Relaxed point defects in LiScSe2 (R-3m)

Each is one defect in a periodic cell, named by the atoms that it adds and removes. Nearby atoms may have rearranged, and its site needn't be the most stable one. Unless it was free, the lattice is the bulk crystal's, which may come from another functional.

One Se vacancy (Li16Sc16Se31, net moment 1.2 μB), relaxed in r2SCAN+rVV10:
63
Lattice="7.6869 -4.4381 -6.3527 0 8.8761 -6.3527 15.3739 8.8761 -6.3527" pbc="T T T"
Se 19.206 11.089 -17.443
Sc 21.069 12.164 -15.962
Sc 15.374 8.876 -15.86
Sc 19.214 8.863 -15.866
Sc 17.283 12.209 -15.866
Se 17.3 9.988 -14.326
Li 15.374 4.445 -12.695
Li 13.458 7.77 -12.69
Li 17.29 7.77 -12.69
Li 21.126 7.772 -12.718
Li 11.537 11.091 -12.695
Li 15.374 11.088 -12.69
Li 17.294 14.41 -12.718
Se 7.687 2.239 -11.059
Se 11.542 2.212 -11.09
Se 15.374 2.204 -11.087
Se 5.782 5.538 -11.059
Se 9.592 5.538 -11.059
Se 13.449 5.54 -11.068
Se 17.299 5.54 -11.068
Se 7.687 8.889 -11.09
Se 11.522 8.877 -11.068
Se 15.374 8.876 -11.074
Se 9.595 12.212 -11.087
Se 13.447 12.211 -11.068
Sc 9.679 3.288 -9.609
Sc 7.687 6.738 -9.609
Sc 7.687 0 -9.527
Sc 11.534 -0.013 -9.513
Sc 13.465 3.332 -9.513
Sc 3.843 6.657 -9.527
Sc 11.531 6.657 -9.527
Sc 15.374 6.662 -9.527
Sc 5.755 9.995 -9.513
Sc 9.619 9.995 -9.513
Sc 13.457 9.983 -9.527
Sc 17.291 9.983 -9.527
Se 13.447 1.112 -7.974
Se 5.785 1.161 -7.98
Se 9.589 1.161 -7.98
Se 3.898 4.429 -7.98
Se 11.476 4.429 -7.98
Se 15.374 4.438 -7.967
Se 5.8 7.724 -7.98
Se 9.574 7.724 -7.98
Se 13.446 7.763 -7.975
Se 17.302 7.763 -7.975
Se 7.687 11.09 -7.974
Se 11.53 11.095 -7.967
Se 15.374 11.102 -7.975
Li 9.622 -1.104 -6.365
Li 13.454 5.534 -6.365
Li 3.855 8.884 -6.365
Li 11.519 8.884 -6.365
Li 15.374 8.876 -6.362
Li 7.687 2.093 -6.27
Li 3.837 2.215 -6.342
Li 5.656 5.61 -6.27
Li 9.717 5.61 -6.27
Se 3.852 0.001 -4.715
Se 1.926 3.335 -4.715
Se 5.779 3.336 -4.734
Se 3.844 2.219 -1.615
